Relaxed structures from a DFT study of Hf(NEtMe)4 adsorbed on amorphous SiO2 with 4.1 F per nm²

They can include metastable forms and reference structures, such as a clean host or a free molecule. Learned potentials proposed many of the starting structures, and made any amorphous part.

A slab (C12F6H38HfN4O54Si29), relaxed in r2SCAN+rVV10 with the first 34 atoms held:
144
Lattice="12.0481 0 0 -0.1842 12.0409 0 0 0 34" pbc="T T F"
H 6.495 8.504 5
H 1.397 2.37 5.221
H 5.891 4.253 5.189
H 11.44 11.547 5.236
O 0.269 11.591 5.618
O 0.771 2.226 5.933
O 8.161 3.645 6.092
H 10.633 4.226 6.212
Si 6.606 3.958 6.436
Si 6.571 8.685 6.449
Si 0.771 0.764 6.654
O 7.192 10.182 6.744
H 2.94 4.14 6.884
Si 9.444 3.98 7.027
O 5.941 2.668 7.147
O 7.549 7.546 7.092
O 5.076 8.57 7.086
O 2.237 0.405 7.21
O 6.488 5.182 7.481
O 9.145 0.083 7.704
O 11.695 0.874 7.784
O 9.067 5.368 7.81
O 3.884 10.753 7.875
O 9.703 2.679 7.951
Si 7.654 6.183 7.968
Si 7.948 10.878 8
Si 3.326 0.06 8.346
Si 10.2 1.178 8.301
Si 4.285 9.267 8.312
O 8.806 9.659 8.647
O 2.967 8.441 8.835
O 6.863 11.426 9.101
O 5.329 9.28 9.562
O 2.308 11.819 9.685
Si 2.959 4.294 8.347
O 2.867 5.882 8.532
O 4.454 1.174 8.649
Si 5.329 2.529 8.647
O 4.356 3.766 8.972
O 1.777 3.558 9.183
O 7.247 6.483 9.486
Si 2.853 7.045 9.624
O 6.5 2.604 9.769
O 10.344 1.118 9.909
Si 9.192 9.44 10.237
O 11.643 3.353 10.538
O 1.483 6.961 10.471
O 4.198 6.994 10.543
O 10.669 9.922 10.648
Si 1.213 3.343 10.694
O 8.982 7.911 10.732
Si 7.104 11.47 10.708
O 8.962 3.181 10.784
Si 10.398 2.404 10.908
Si 7.627 7.049 10.931
Si 5.002 8.372 10.889
Si 7.54 2.412 10.98
Si 1.979 0.259 11.148
O 7.946 0.851 11.062
O 8.146 10.32 11.092
O 1.761 1.887 11.224
O 6.421 7.955 11.54
O 0.426 11.543 11.543
O 1.609 4.625 11.654
O 5.853 11.325 11.725
Si 1.106 6.194 11.849
O 4.009 9.256 11.763
O 7.819 5.779 11.909
Si 11.335 10.5 12.021
O 11.538 6.168 12.124
O 2.919 11.748 12.18
O 10.672 1.895 12.409
O 6.919 2.738 12.447
Si 3.34 10.294 12.795
O 11.816 9.243 12.911
O 10.243 11.351 12.899
O 1.676 7.116 13.068
Si 8.24 5.488 13.419
Si 5.852 11.31 13.362
Si 10.174 0.799 13.469
O 2.132 9.562 13.465
F 8.827 4.034 13.579
Si 11.032 6.174 13.665
Si 7.227 1.901 13.815
O 9.452 6.453 13.827
Si 0.934 8.466 13.827
O 8.651 1.139 13.874
F 7.091 10.476 13.86
O 4.505 10.624 13.883
O 6.107 0.754 13.962
F 11.375 4.731 14.207
F 7.029 5.676 14.389
O 11.756 7.327 14.529
H 9.646 8.866 14.711
F 11.035 0.958 14.782
F 7.045 2.845 15.054
H 3.212 7.393 15.144
H 1.043 11.084 15.075
H 11.469 10.408 15.312
H 8.091 8.753 15.54
N 1.017 9.015 15.622
C 9.104 9.173 15.607
H 9.008 10.265 15.565
H 2.947 9.872 15.706
C 0.446 10.392 15.678
H 0.304 4.097 16.176
C 3.13 7.781 16.162
C 2.377 9.093 16.218
H 9.973 4.111 16.43
H 1.229 5.55 16.515
H 4.144 7.923 16.539
H 8.554 6.218 16.642
Hf 11.509 7.7 16.746
H 0.453 10.75 16.709
H 2.657 7.021 16.788
N 9.782 8.73 16.815
C 0.399 4.929 16.881
N 11.219 5.699 16.984
C 10.093 4.825 17.262
H 2.252 9.404 17.259
C 8.795 5.574 17.49
H 8.083 10.941 17.481
H 7.972 4.87 17.627
H 0.704 4.516 17.854
H 8.064 8.523 18
C 9.031 9.05 18.023
H 10.319 4.211 18.149
C 8.772 10.542 18.226
H 9.7 11.115 18.166
H 8.861 6.206 18.379
N 0.244 8.114 18.592
H 11.707 10.136 18.569
H 1.303 6.331 18.911
H 9.582 8.655 18.881
C 0.219 9.435 19.191
H 8.329 10.713 19.209
H 1.229 9.848 19.341
C 0.845 7.136 19.492
H 11.12 5.986 19.905
H 1.667 7.607 20.051
H 11.776 9.427 20.175
C 11.889 6.525 20.464
H 0.327 5.827 21.149
H 11.398 7.295 21.062

A slab (C12F6H38HfN4O54Si29), relaxed in r2SCAN+rVV10 with the first 34 atoms held:
144
Lattice="12.0481 0 0 -0.1842 12.0409 0 0 0 34" pbc="T T F"
H 6.495 8.504 5
H 1.397 2.37 5.221
H 5.891 4.253 5.189
H 11.44 11.547 5.236
O 0.269 11.591 5.618
O 0.771 2.226 5.933
O 8.161 3.645 6.092
H 10.633 4.226 6.212
Si 6.606 3.958 6.436
Si 6.571 8.685 6.449
Si 0.771 0.764 6.654
O 7.192 10.182 6.744
H 2.94 4.14 6.884
Si 9.444 3.98 7.027
O 5.941 2.668 7.147
O 7.549 7.546 7.092
O 5.076 8.57 7.086
O 2.237 0.405 7.21
O 6.488 5.182 7.481
O 9.145 0.083 7.704
O 11.695 0.874 7.784
O 9.067 5.368 7.81
O 3.884 10.753 7.875
O 9.703 2.679 7.951
Si 7.654 6.183 7.968
Si 7.948 10.878 8
Si 3.326 0.06 8.346
Si 10.2 1.178 8.301
Si 4.285 9.267 8.312
O 8.806 9.659 8.647
O 2.967 8.441 8.835
O 6.863 11.426 9.101
O 5.329 9.28 9.562
O 2.308 11.819 9.685
Si 3.007 4.277 8.335
O 3.008 5.876 8.472
O 4.471 1.159 8.656
Si 5.366 2.507 8.662
O 4.378 3.733 8.994
O 1.794 3.562 9.149
O 7.341 6.377 9.552
Si 2.854 7.018 9.569
O 6.556 2.603 9.762
O 10.38 1.12 9.898
Si 9.186 9.489 10.218
O 1.411 6.783 10.281
O 10.664 10.017 10.527
O 11.741 3.277 10.631
O 4.131 7.036 10.582
O 9.039 7.952 10.648
Si 1.312 3.289 10.678
Si 7.122 11.516 10.71
O 9.038 3.184 10.819
Si 4.994 8.387 10.914
O 8.043 0.865 10.995
Si 7.6 2.421 10.992
Si 10.447 2.357 10.951
Si 7.711 7.081 10.951
Si 1.992 0.263 11.134
O 8.125 10.326 11.098
O 1.961 1.895 11.231
O 0.319 11.775 11.379
O 6.43 7.933 11.488
O 1.783 4.554 11.618
Si 1.23 6.084 11.735
Si 11.417 10.569 11.843
O 5.874 11.484 11.751
O 4.074 9.25 11.915
O 8.118 6.133 12.213
O 2.745 11.565 12.225
O 10.698 1.762 12.422
O 6.948 2.688 12.438
O 11.775 6.026 12.373
O 0.229 9.306 12.386
O 1.976 7.158 12.716
O 10.383 11.196 12.934
Si 3.392 10.277 12.962
Si 1.171 8.432 13.374
Si 5.934 11.479 13.396
Si 10.235 0.652 13.49
F 8.689 8.322 13.5
Si 8.546 6.76 13.64
H 3.738 1.484 13.847
F 7.091 10.499 13.808
O 8.695 0.895 13.891
Si 7.603 2.163 13.888
F 8.78 3.328 13.885
O 2.312 9.465 13.881
O 4.545 10.847 13.927
Si 11.505 6.28 13.965
O 6.27 0.901 14.066
O 9.928 6.215 14.241
H 5.042 3.251 14.328
H 6.2 4.583 14.341
H 2.178 0.904 14.435
O 0.145 7.695 14.416
H 2.582 2.622 14.544
C 2.998 1.609 14.638
F 7.42 6.497 14.704
F 11.122 0.839 14.786
F 0.124 5.128 14.805
C 5.773 3.778 14.94
N 6.844 2.841 15.414
H 5.268 4.22 15.8
H 8.136 4.465 15.816
N 3.579 1.363 15.948
H 9.528 2.388 16.12
H 5.584 9.28 16.128
H 7.852 10.429 16.06
H 1.016 2.619 16.222
Hf 5.568 1.117 16.275
C 7.736 3.597 16.34
H 3.386 10.534 16.286
H 8.081 0.108 16.376
N 5.99 11.27 16.64
C 7.441 11.207 16.712
H 1.918 0.379 16.773
C 8.868 2.765 16.901
C 5.374 9.993 16.94
C 2.549 1.259 16.98
C 1.646 2.484 17.102
H 2.233 3.394 17.244
H 7.104 3.963 17.153
C 3.879 10.11 17.162
H 3.443 9.129 17.358
H 8.489 1.928 17.489
H 9.472 3.385 17.566
H 4.606 3.519 17.71
H 7.792 11.024 17.739
H 5.846 9.572 17.843
H 3.045 1.073 17.936
H 0.983 2.367 17.963
H 3.667 10.755 18.018
N 5.604 1.739 18.224
C 5.038 3.026 18.585
H 5.769 3.719 19.025
H 6.072 12.007 19.079
H 4.223 2.906 19.316
C 5.971 0.968 19.404
H 8.007 1.681 19.659
H 5.08 0.851 20.045
C 7.096 1.565 20.248
H 6.828 2.541 20.654
H 7.319 0.908 21.091

A slab (C12F6H38HfN4O54Si29), relaxed in r2SCAN+rVV10 with the first 34 atoms held:
144
Lattice="12.0481 0 0 -0.1842 12.0409 0 0 0 34" pbc="T T F"
H 6.495 8.504 5
H 1.397 2.37 5.221
H 5.891 4.253 5.189
H 11.44 11.547 5.236
O 0.269 11.591 5.618
O 0.771 2.226 5.933
O 8.161 3.645 6.092
H 10.633 4.226 6.212
Si 6.606 3.958 6.436
Si 6.571 8.685 6.449
Si 0.771 0.764 6.654
O 7.192 10.182 6.744
H 2.94 4.14 6.884
Si 9.444 3.98 7.027
O 5.941 2.668 7.147
O 7.549 7.546 7.092
O 5.076 8.57 7.086
O 2.237 0.405 7.21
O 6.488 5.182 7.481
O 9.145 0.083 7.704
O 11.695 0.874 7.784
O 9.067 5.368 7.81
O 3.884 10.753 7.875
O 9.703 2.679 7.951
Si 7.654 6.183 7.968
Si 7.948 10.878 8
Si 3.326 0.06 8.346
Si 10.2 1.178 8.301
Si 4.285 9.267 8.312
O 8.806 9.659 8.647
O 2.967 8.441 8.835
O 6.863 11.426 9.101
O 5.329 9.28 9.562
O 2.308 11.819 9.685
Si 2.985 4.287 8.341
O 2.986 5.884 8.485
O 4.476 1.159 8.66
Si 5.358 2.517 8.66
O 4.358 3.732 8.991
O 1.768 3.602 9.178
O 7.308 6.464 9.518
Si 2.843 7.026 9.586
O 6.551 2.638 9.765
O 10.31 1.052 9.898
Si 9.191 9.497 10.223
O 1.408 6.804 10.319
O 10.675 10.021 10.489
O 4.129 7.038 10.588
O 11.736 3.162 10.67
Si 1.295 3.293 10.705
O 9.007 7.98 10.74
Si 7.094 11.5 10.707
O 9.069 3.141 10.801
Si 7.664 7.101 10.949
Si 4.971 8.401 10.921
Si 10.438 2.242 11.005
Si 7.604 2.465 10.986
Si 2.014 0.298 11.128
O 7.895 0.88 11.112
O 8.159 10.373 11.098
O 2.029 1.93 11.235
O 0.318 11.854 11.288
O 6.407 7.965 11.523
O 1.678 4.574 11.668
O 5.819 11.329 11.7
Si 1.171 6.12 11.775
Si 11.438 10.639 11.774
O 3.994 9.251 11.887
O 7.98 5.947 12.031
O 0.342 9.401 12.247
O 2.739 11.61 12.262
O 7.046 2.894 12.45
O 11.698 6.131 12.383
O 10.621 1.634 12.456
O 1.921 7.178 12.774
O 10.439 11.213 12.899
Si 3.371 10.287 12.961
Si 1.154 8.521 13.328
Si 5.899 11.415 13.337
H 0.941 1 13.517
Si 8.488 5.775 13.535
Si 10.214 0.58 13.709
F 9.092 4.328 13.701
Si 7.321 2.025 13.806
F 7.141 10.574 13.806
O 6.178 0.879 13.866
Si 11.263 6.602 13.888
O 9.667 6.81 13.919
O 2.294 9.51 13.906
O 4.558 10.769 13.938
O 8.736 1.3 13.967
H 11.909 3.034 14.012
O 0.021 7.937 14.348
C 0.725 0.627 14.524
F 7.308 5.955 14.543
H 0.461 11.579 14.462
N 11.436 1.167 14.919
F 11.644 5.473 14.921
C 11.508 2.642 14.951
F 7.07 2.983 15.026
H 2.789 0.504 15.06
H 10.515 3.056 15.107
F 9.567 11.488 15.058
C 1.883 0.987 15.433
H 2.076 2.06 15.451
H 0.097 2.977 15.765
H 7.499 12.012 16.025
H 11.422 10.103 16.104
H 1.705 0.637 16.448
H 1.089 10.22 16.485
H 7.036 10.384 16.513
Hf 10.44 0.205 16.949
C 0.09 10.182 16.937
C 7.377 11.359 16.89
H 8.478 3.351 17.361
H 10.884 3.924 17.415
H 0.004 9.242 17.5
H 6.568 11.776 17.509
H 7.983 1.682 17.642
H 0.753 2.179 17.618
N 8.611 11.24 17.651
N 10.068 2.023 17.818
N 11.844 11.339 17.778
C 8.681 2.454 17.962
C 10.931 3.136 18.185
H 2.517 10.922 18.185
C 0.327 2.753 18.443
H 2.413 0.593 18.52
H 7.916 9.471 18.529
H 0.94 3.646 18.573
C 8.341 10.442 18.834
C 2.042 11.62 18.876
H 8.451 2.699 19.009
C 0.548 11.345 19.02
H 10.53 3.599 19.099
H 10.312 9.637 19.206
H 0.414 2.148 19.346
H 7.55 10.935 19.424
H 0.416 10.371 19.516
H 0.288 0.047 19.685
C 9.538 10.201 19.727
H 2.533 11.509 19.845
H 9.974 11.144 20.065
H 9.236 9.633 20.608

A slab (C12F6H38HfN4O54Si29), relaxed in r2SCAN+rVV10 with the first 34 atoms held:
144
Lattice="12.0481 0 0 -0.1842 12.0409 0 0 0 34" pbc="T T F"
H 6.495 8.504 5
H 1.397 2.37 5.221
H 5.891 4.253 5.189
H 11.44 11.547 5.236
O 0.269 11.591 5.618
O 0.771 2.226 5.933
O 8.161 3.645 6.092
H 10.633 4.226 6.212
Si 6.606 3.958 6.436
Si 6.571 8.685 6.449
Si 0.771 0.764 6.654
O 7.192 10.182 6.744
H 2.94 4.14 6.884
Si 9.444 3.98 7.027
O 5.941 2.668 7.147
O 7.549 7.546 7.092
O 5.076 8.57 7.086
O 2.237 0.405 7.21
O 6.488 5.182 7.481
O 9.145 0.083 7.704
O 11.695 0.874 7.784
O 9.067 5.368 7.81
O 3.884 10.753 7.875
O 9.703 2.679 7.951
Si 7.654 6.183 7.968
Si 7.948 10.878 8
Si 3.326 0.06 8.346
Si 10.2 1.178 8.301
Si 4.285 9.267 8.312
O 8.806 9.659 8.647
O 2.967 8.441 8.835
O 6.863 11.426 9.101
O 5.329 9.28 9.562
O 2.308 11.819 9.685
Si 3.009 4.295 8.327
O 3.005 5.89 8.469
O 4.472 1.163 8.659
Si 5.358 2.515 8.661
O 4.378 3.745 8.989
O 1.794 3.582 9.127
O 7.31 6.452 9.521
Si 2.845 7.024 9.576
O 6.534 2.622 9.786
O 10.346 1.101 9.903
Si 9.182 9.479 10.223
O 1.4 6.802 10.282
O 11.73 3.286 10.546
O 10.661 10.018 10.502
Si 1.3 3.313 10.65
O 4.126 7.037 10.583
O 9.006 7.963 10.737
Si 7.103 11.498 10.71
O 9.043 3.186 10.759
Si 10.456 2.371 10.912
Si 4.971 8.396 10.92
Si 7.61 2.445 10.981
Si 7.664 7.081 10.958
Si 1.997 0.289 11.131
O 7.961 0.871 11.055
O 8.144 10.348 11.099
O 1.955 1.921 11.192
O 0.312 11.814 11.351
O 6.405 7.949 11.522
O 1.718 4.579 11.602
Si 1.19 6.116 11.744
O 5.851 11.368 11.736
Si 11.406 10.61 11.807
O 4.003 9.262 11.878
O 7.992 5.932 12.039
O 2.739 11.611 12.252
O 10.722 1.838 12.403
O 11.731 6.087 12.366
O 0.223 9.36 12.356
O 7.095 2.809 12.477
H 4.215 4.121 12.686
O 1.934 7.198 12.717
O 10.35 11.262 12.869
Si 3.358 10.284 12.958
H 4.202 5.828 13.127
Si 1.142 8.483 13.363
Si 5.9 11.388 13.379
Si 10.264 0.716 13.459
H 3.706 2.103 13.476
C 4.317 4.815 13.523
Si 8.562 5.692 13.515
F 9.191 4.247 13.586
Si 7.373 1.928 13.824
O 8.743 1.069 13.858
H 5.326 4.718 13.926
Si 11.323 6.486 13.902
O 9.729 6.725 13.925
O 2.276 9.501 13.885
F 7.117 10.516 13.858
O 4.542 10.753 13.939
O 6.195 0.838 13.953
H 2.03 2.243 14.037
H 2.272 4.637 14.213
C 3.078 2.156 14.377
O 0.089 7.801 14.401
C 3.293 4.541 14.625
F 7.412 5.809 14.565
F 11.147 0.848 14.75
H 3.18 1.192 14.883
F 11.685 5.294 14.86
F 7.305 2.894 15.054
N 3.44 3.242 15.258
H 3.388 5.32 15.39
H 0.443 2.549 16.173
H 6.027 4.646 16.317
H 4.773 11.733 16.423
H 5.433 6.287 16.499
H 11.247 3.575 16.899
H 3.438 0.412 16.975
C 0.023 2.893 17.119
C 5.707 5.385 17.062
H 7.089 0.711 17.22
C 4.482 0.223 17.261
Hf 3.938 3.052 17.251
H 1.476 4.447 17.366
N 5.167 1.46 17.596
H 11.659 2.029 17.643
H 7.354 3.16 17.612
H 6.59 5.626 17.673
H 2.627 6.767 17.773
H 4.167 7.637 17.809
C 1.101 3.589 17.943
N 4.62 4.857 17.862
C 6.523 1.208 18.029
H 4.264 11.574 18.117
N 2.23 2.738 18.297
C 7.25 2.47 18.45
C 3.486 7.02 18.399
H 8.251 2.231 18.813
H 6.515 0.491 18.866
H 1.183 0.993 18.934
H 0.66 4.013 18.86
C 4.166 5.752 18.911
H 6.707 2.983 19.247
H 3.132 7.628 19.234
C 1.915 1.732 19.287
H 3.465 5.2 19.543
H 2.82 1.188 19.568
H 5.018 6.034 19.551
H 1.504 2.188 20.199
